Relaxed point defects in Bi3TaO7 (C2221)

Each is one defect in a periodic cell, named by the atoms that it adds and removes. Nearby atoms may have rearranged, and its site needn't be the most stable one. Unless it was free, the lattice is the bulk crystal's, which may come from another functional.

One interstitial Cl atom (Bi18ClO42Ta6, charge -1), loosely relaxed in r2SCAN:
67
Lattice="3.9379 -5.4655 -7.6081 3.9379 5.4655 -7.6081 7.8757 0 7.6081" pbc="T T T"
Cl 9.778 0.073 -11.578
Bi 7.153 -0.085 -11.425
O 7.625 -1.514 -9.84
O 11.997 -0.654 -9.587
Bi 5.98 2.793 -9.561
Bi 5.671 -2.671 -9.501
O 7.829 1.42 -9.548
O 6.302 -4.172 -7.866
O 10.189 1.167 -7.947
O 5.178 1.491 -7.914
Bi 8.2 0.002 -7.758
Ta 11.829 -0.066 -7.624
O 10.293 -1.383 -7.508
O 5.287 -1.364 -7.291
O 6.355 4.24 -7.309
O 7.733 1.426 -6.186
O 3.898 -3.774 -6.055
Bi 9.748 -2.837 -5.826
Bi 6.002 -2.737 -5.76
O 7.858 -1.461 -5.76
Bi 5.971 2.71 -5.781
O 11.71 0.417 -5.727
O 3.937 0.541 -5.703
O 3.841 4.056 -5.666
Bi 9.697 2.772 -5.627
O 7.735 3.615 -4.633
O 2.66 -1.456 -4.186
O 10.275 -1.426 -4.126
O 13.131 -1.389 -4.084
O 5.544 -1.292 -4.085
O 9.926 4.259 -3.899
O 9.924 -4.29 -3.777
Ta 3.894 -0.015 -3.823
Bi 7.508 -0.026 -3.786
Ta 11.556 -0.005 -3.798
O 5.542 1.221 -3.541
O 10.204 1.31 -3.487
O 2.589 1.347 -3.421
O 13.054 1.327 -3.444
O 7.728 -3.65 -3.048
Bi 9.671 -2.779 -2.117
Bi 5.997 2.818 -2.01
O 11.885 3.979 -1.957
O 11.708 -4.068 -1.854
Bi 5.935 -2.749 -1.918
O 7.711 -1.235 -1.938
O 3.946 -0.568 -1.916
O 11.73 -0.561 -1.891
O 7.804 1.635 -1.865
Bi 9.737 2.83 -1.844
O 5.169 1.514 -0.484
O 9.042 -4.015 -0.331
O 10.236 1.283 -0.257
Ta 3.992 0.028 -0.054
Ta 11.818 0.02 -0.011
Bi 8.214 0.015 0.078
Bi 0.336 0.064 0.058
O 5.296 -1.385 0.239
O 10.214 -1.24 0.318
O 9.239 4.058 0.334
O 7.892 1.576 1.722
Bi 9.695 -2.812 1.771
O 7.822 -1.489 1.767
O 4.189 0.624 1.867
Bi 9.949 2.642 1.905
Ta 4.374 -0.015 3.762
Bi 7.887 -0.044 3.882

One interstitial Cl atom (Bi18ClO42Ta6, charge +1), loosely relaxed in r2SCAN:
67
Lattice="3.9379 -5.4655 -7.6081 3.9379 5.4655 -7.6081 7.8757 0 7.6081" pbc="T T T"
Bi 7.501 0.023 -11.482
Ta 11.686 0.01 -11.391
O 7.937 1.68 -9.655
Bi 6.053 2.875 -9.674
O 7.99 -1.276 -9.59
O 11.75 -0.575 -9.518
Bi 6.141 -2.774 -9.373
O 5.523 1.374 -7.971
O 10.16 1.226 -7.861
O 5.803 -4.275 -7.671
Bi 8.232 -0.054 -7.566
Ta 4.237 -0.001 -7.649
Ta 11.842 -0.012 -7.615
Bi 15.726 -0.01 -7.573
O 5.801 4.264 -7.575
O 5.565 -1.369 -7.322
O 10.155 -1.285 -7.327
O 7.976 3.622 -6.786
Bi 6.049 2.749 -5.889
O 3.762 -3.991 -5.782
Bi 9.768 -2.773 -5.667
O 4.1 0.441 -5.716
O 11.789 0.532 -5.727
Bi 9.762 2.713 -5.669
O 3.94 4.003 -5.703
Bi 6.014 -2.807 -5.625
O 7.887 -1.561 -5.645
O 8.061 1.331 -5.439
O 2.839 -1.525 -4.191
O 10.484 -1.407 -4.129
O 13.438 -1.243 -4.113
O 6.491 4.065 -4.094
O 9.374 4.248 -4.1
O 5.624 -1.323 -3.909
Ta 4.033 -0.04 -3.822
Ta 11.785 0.034 -3.824
Bi 7.616 -0.019 -3.684
O 9.455 -4.204 -3.555
O 13.389 1.294 -3.608
O 5.655 1.173 -3.467
O 10.484 1.442 -3.524
O 2.886 1.479 -3.52
O 6.635 -3.946 -3.346
O 11.737 4.096 -2.27
O 11.948 -4.133 -2.223
Bi 10.108 -2.646 -1.918
O 11.902 -0.547 -1.938
Bi 5.861 2.756 -1.913
Bi 9.762 2.814 -1.89
Bi 5.819 -2.655 -1.81
O 3.788 -0.653 -1.85
O 7.975 1.436 -1.777
O 8.222 -1.431 -1.68
O 4.109 1.809 -0.765
O 9.191 -4.114 -0.406
O 10.548 1.33 -0.394
Bi 8.647 0.034 -0.083
Ta 3.491 -0.006 0.005
Cl 5.991 -0.023 0.235
O 10.529 -1.366 0.254
O 9.095 3.986 0.369
Bi 9.749 -2.773 1.884
O 3.649 0.663 1.909
Bi 10.004 2.66 2.041
O 8.002 -1.309 2.33
O 7.936 1.536 2.371
Bi 7.405 0.052 3.8

One interstitial Cl atom (Bi18ClO42Ta6, atomic moments summing to 0.9 μB), loosely relaxed in r2SCAN:
67
Lattice="3.9379 -5.4655 -7.6081 3.9379 5.4655 -7.6081 7.8757 0 7.6081" pbc="T T T"
Bi 7.873 -0.006 -15.197
Bi 7.529 0.024 -11.469
Ta 11.714 0.018 -11.395
O 8.013 -1.272 -9.58
O 7.935 1.645 -9.621
Bi 6.03 2.869 -9.635
O 11.771 -0.557 -9.518
Bi 6.11 -2.772 -9.36
O 5.508 1.367 -7.96
O 10.179 1.228 -7.86
O 5.824 -4.266 -7.67
Bi 8.239 -0.058 -7.557
Ta 4.217 -0.004 -7.64
Ta 11.848 -0.011 -7.616
O 5.813 4.268 -7.572
O 5.55 -1.369 -7.316
O 10.186 -1.29 -7.329
O 7.986 3.632 -6.787
Bi 6.049 2.772 -5.874
O 3.837 -3.967 -5.735
Bi 9.791 -2.781 -5.676
O 7.894 -1.539 -5.652
O 4.077 0.436 -5.711
O 11.809 0.535 -5.727
Bi 9.76 2.704 -5.665
O 3.981 4.031 -5.679
Bi 6.017 -2.817 -5.621
O 8.033 1.326 -5.439
O 2.755 -1.487 -4.183
O 10.502 -1.412 -4.138
O 13.439 -1.237 -4.121
O 6.499 4.068 -4.089
O 9.359 4.223 -4.103
O 5.582 -1.335 -3.918
Ta 3.998 -0.046 -3.816
Ta 11.798 0.026 -3.821
Bi 7.589 -0.021 -3.681
O 9.421 -4.169 -3.566
O 13.382 1.299 -3.594
O 5.616 1.179 -3.468
O 10.498 1.442 -3.526
O 2.825 1.451 -3.505
O 6.597 -3.969 -3.36
O 11.937 -4.064 -2.103
O 11.758 4.024 -2.127
Bi 10.083 -2.65 -1.939
O 3.791 -0.652 -1.853
O 11.9 -0.544 -1.935
Bi 5.869 2.764 -1.915
Bi 9.772 2.816 -1.894
Bi 5.809 -2.674 -1.817
O 7.953 1.427 -1.799
O 8.156 -1.451 -1.691
O 4.121 1.804 -0.772
O 9.199 -4.105 -0.403
O 10.538 1.327 -0.387
Bi 8.637 0.011 -0.076
Ta 3.497 -0.004 0.002
Cl 5.989 -0.022 0.238
O 10.52 -1.371 0.26
O 9.149 4.019 0.358
Bi 9.762 -2.79 1.871
O 3.67 0.659 1.907
Bi 10.005 2.668 2.018
O 7.996 -1.399 2.135
O 7.965 1.628 2.211
Bi 7.484 0.041 3.782

One interstitial K atom (Bi18KO42Ta6, charge +1), loosely relaxed in r2SCAN:
67
Lattice="3.9379 -5.4655 -7.6081 3.9379 5.4655 -7.6081 7.8757 0 7.6081" pbc="T T T"
K 9.509 0.121 -13.251
Bi 7.279 0.056 -11.105
O 7.722 -1.388 -9.603
O 11.907 -0.744 -9.478
Bi 5.858 -2.746 -9.381
O 7.723 1.488 -9.399
Bi 5.958 2.967 -9.429
O 10.396 1.252 -7.981
O 4.932 1.616 -8.002
Ta 11.828 -0.105 -7.582
Bi 8.337 0.055 -7.562
O 6.654 3.963 -7.356
O 10.334 -1.362 -7.297
O 5.387 -1.114 -7.342
O 3.858 -3.595 -6.249
O 8.066 1.509 -5.901
Bi 9.713 -2.91 -5.761
Bi 5.996 -2.457 -5.834
O 7.869 -1.335 -5.772
Bi 5.862 2.482 -5.843
O 3.884 0.545 -5.708
O 11.783 0.493 -5.703
Bi 10.057 2.688 -5.732
O 3.988 3.701 -5.602
O 2.719 -1.459 -4.168
O 6.812 3.846 -4.169
O 10.522 -1.538 -4.144
O 5.576 -1.194 -4.123
O 13.374 -1.283 -4.007
O 9.65 4.12 -4.029
Ta 3.915 0.007 -3.806
Bi 7.571 0.036 -3.796
Ta 11.73 -0.032 -3.803
Ta 8 5.357 -3.755
O 9.536 -4.26 -3.495
O 6.686 -4.219 -3.465
O 5.54 1.26 -3.542
O 10.418 1.333 -3.481
O 2.642 1.388 -3.398
O 13.263 1.22 -3.343
O 7.799 -1.508 -2.146
Bi 5.868 -2.7 -1.962
Bi 9.929 -2.525 -2.007
O 7.859 1.599 -2.014
Bi 6.046 2.801 -2.043
O 11.757 4.151 -2.007
O 4.025 -0.627 -1.939
O 11.65 -0.615 -1.889
Bi 9.775 2.746 -1.89
O 11.752 -3.929 -1.82
O 9.329 -4.217 -0.394
O 5.576 1.257 -0.368
O 2.772 1.354 -0.269
Bi 11.28 -5.277 -0.181
O 10.07 1.244 -0.208
Ta 4.155 -0.07 -0.046
Ta 11.694 0.064 -0.038
Bi 7.945 0.096 0.063
O 5.61 -1.431 0.168
O 10.224 -1.314 0.263
O 9.371 4.134 0.405
O 7.723 1.54 1.708
Bi 9.785 -2.728 1.853
O 7.906 -1.293 1.887
O 4.195 0.316 1.897
Bi 10.009 2.648 2.008
Bi 7.582 0.008 3.788

One interstitial K atom (Bi18KO42Ta6, charge -1), loosely relaxed in r2SCAN:
67
Lattice="3.9379 -5.4655 -7.6081 3.9379 5.4655 -7.6081 7.8757 0 7.6081" pbc="T T T"
K 9.469 0.062 -13.428
Bi 7.321 0.082 -11.228
O 7.791 -1.398 -9.572
O 7.845 1.459 -9.605
O 11.781 -0.613 -9.48
Bi 6.058 2.927 -9.47
Bi 5.861 -2.708 -9.387
O 10.141 1.262 -7.894
O 5.328 1.468 -7.929
Bi 8.156 0.007 -7.588
Ta 11.757 0 -7.581
O 5.431 -1.213 -7.31
O 10.084 -1.231 -7.349
O 6.97 3.886 -7.253
O 12.758 -1.523 -7.05
O 3.828 3.709 -6.073
Bi 5.875 2.45 -5.86
Bi 9.684 -2.788 -5.753
Bi 5.981 -2.541 -5.723
O 7.889 -1.33 -5.664
O 3.993 0.571 -5.697
O 11.704 0.633 -5.689
O 7.941 1.476 -5.75
Bi 10.016 2.622 -5.693
O 3.942 -3.53 -5.386
O 10.544 -1.487 -4.162
O 2.573 -1.281 -4.133
O 13.35 -1.264 -4.064
O 5.572 -1.2 -4.096
O 6.73 3.954 -4.143
O 9.567 4.193 -4.068
Ta 3.924 0.042 -3.798
Ta 11.726 -0.011 -3.809
Bi 7.606 0.05 -3.765
Ta 7.948 5.431 -3.772
O 9.485 -4.195 -3.481
O 6.642 -4.109 -3.517
O 5.582 1.287 -3.544
O 10.371 1.334 -3.499
O 13.34 1.258 -3.424
O 2.761 1.486 -3.38
O 11.865 3.609 -2.313
Bi 5.863 -2.702 -1.962
O 7.819 -1.506 -2.049
O 7.851 1.578 -1.952
Bi 6.05 2.868 -2.032
O 11.799 -3.939 -1.892
Bi 9.938 -2.649 -1.897
O 4.094 -0.605 -1.931
O 11.751 -0.508 -1.894
Bi 9.742 2.802 -1.867
Bi 11.592 5.089 -0.625
O 9.016 -4.001 -0.361
O 5.703 1.249 -0.339
O 2.913 1.401 -0.341
O 10.339 1.392 -0.236
Ta 4.175 -0.042 -0.034
Bi 7.676 0.011 -0.006
Ta 11.781 0.058 -0.024
O 5.787 -1.285 0.206
O 10.451 -1.351 0.325
O 7.625 1.359 1.834
Bi 9.835 -2.744 1.895
O 7.883 -1.421 1.913
O 4.166 0.446 1.901
Bi 9.901 2.636 1.94
Bi 7.54 -0.022 3.624

One interstitial K atom (Bi18KO42Ta6, atomic moments summing to 0.8 μB), loosely relaxed in r2SCAN:
67
Lattice="3.9379 -5.4655 -7.6081 3.9379 5.4655 -7.6081 7.8757 0 7.6081" pbc="T T T"
K 9.524 0.096 -13.26
Bi 7.287 0.055 -11.141
O 7.672 -1.313 -9.544
O 11.935 -0.76 -9.498
O 7.763 1.591 -9.535
Bi 5.937 2.963 -9.456
Bi 5.85 -2.742 -9.376
O 4.852 1.606 -8.061
O 10.61 1.343 -8.006
Bi 15.274 0.136 -7.782
Ta 11.829 -0.109 -7.597
Bi 7.917 0.197 -7.512
O 6.665 3.927 -7.372
O 10.567 -1.522 -7.314
O 5.306 -1.186 -7.338
O 3.842 -3.616 -6.073
Bi 9.699 -2.849 -5.784
Bi 5.975 -2.47 -5.804
O 7.84 -1.302 -5.796
Bi 5.881 2.449 -5.825
O 11.814 0.435 -5.707
O 3.863 0.538 -5.724
O 8.123 1.67 -5.709
Bi 10.107 2.639 -5.742
O 4.005 3.671 -5.553
O 10.499 -1.537 -4.157
O 2.672 -1.433 -4.169
O 5.554 -1.183 -4.13
O 6.771 3.854 -4.133
O 13.367 -1.31 -4.018
O 9.663 4.091 -4.044
Ta 11.729 -0.067 -3.808
Ta 3.901 0.01 -3.814
Bi 7.567 0.076 -3.757
Ta 8.027 5.339 -3.774
O 9.548 -4.286 -3.498
O 6.73 -4.211 -3.49
O 5.522 1.281 -3.545
O 10.434 1.316 -3.488
O 13.27 1.2 -3.358
O 2.644 1.405 -3.41
O 7.819 -1.443 -2.116
Bi 5.918 -2.73 -1.959
Bi 9.93 -2.556 -1.958
O 4.01 -0.625 -1.951
O 7.829 1.648 -2.043
Bi 6.029 2.863 -2.027
O 11.719 4.168 -1.987
O 11.646 -0.653 -1.902
Bi 9.781 2.744 -1.896
O 11.764 -3.912 -1.813
O 9.437 -4.253 -0.386
O 5.592 1.224 -0.375
O 2.784 1.342 -0.269
O 10.015 1.194 -0.219
Ta 4.152 -0.095 -0.058
Ta 11.646 0.049 -0.05
Bi 7.829 0.116 0.067
O 5.617 -1.441 0.173
O 10.244 -1.39 0.229
O 9.514 4.172 0.354
Bi 9.77 -2.743 1.85
O 7.686 1.546 1.766
O 7.925 -1.224 1.874
O 4.196 0.272 1.886
Bi 10.01 2.658 1.975
Bi 7.583 0.034 3.755

One O vacancy (Bi18O41Ta6), relaxed in r2SCAN:
65
Lattice="3.9379 -5.4655 -7.6081 3.9379 5.4655 -7.6081 0 0 22.8243" pbc="T T T"
Bi 7.491 -0.023 -11.309
Bi 5.798 -2.653 -9.456
O 5.252 1.426 -7.993
Ta 4.001 0.046 -7.63
O 5.276 -1.362 -7.244
Bi 5.806 2.704 -5.762
Bi 5.732 -2.796 -5.657
O 3.938 0.561 -5.706
O 3.938 3.94 -5.706
O 2.599 -1.362 -4.168
O 5.511 -1.264 -4.093
Bi 7.464 -0.05 -3.762
Ta 3.875 0.046 -3.783
O 5.492 1.262 -3.474
O 2.624 1.426 -3.419
O 3.883 4.029 -2.167
Bi 2.078 -2.653 -1.956
O 3.943 -3.937 -1.929
O 3.929 -0.608 -1.912
Bi 5.783 -2.727 -1.839
O 2.339 1.214 -0.355
O 5.18 1.43 -0.399
Bi 0.385 -0.023 -0.103
Ta 3.987 0.001 -0.001
O 5.225 -1.437 0.347
O 2.337 -1.265 0.291
O 4.016 -3.947 1.762
O 3.936 0.502 1.895
Bi 5.75 2.7 1.886
O 3.96 4.105 1.984
O 2.672 -1.455 3.437
O 5.541 -1.26 3.471
Bi 7.525 0.017 3.615
Ta 3.898 -0.011 3.798
O 5.526 1.241 4.082
O 2.649 1.384 4.187
Bi 2.071 -2.644 5.649
O 3.938 -3.837 5.706
O 3.938 -0.603 5.706
O 3.938 4.117 5.706
Bi 5.805 -2.644 5.763
O 5.227 1.384 7.225
O 2.35 1.241 7.331
Ta 3.978 -0.011 7.615
Bi 0.351 0.017 7.797
O 2.335 -1.26 7.942
O 5.203 -1.455 7.975
O 3.916 4.105 9.428
O 3.94 0.502 9.518
Bi 2.126 2.7 9.526
O 3.86 -3.947 9.65
O 2.651 -1.437 11.065
O 5.539 -1.265 11.121
Ta 3.889 0.001 11.413
O 5.537 1.214 11.767
O 2.696 1.43 11.812
O 3.933 -3.937 13.341
Bi 2.093 -2.727 13.252
O 3.946 -0.608 13.324
O 3.992 4.029 13.58
O 2.384 1.262 14.886
Bi 0.412 -0.05 15.174
O 2.364 -1.264 15.506
Bi 2.144 -2.796 17.069
Bi 2.07 2.704 17.174
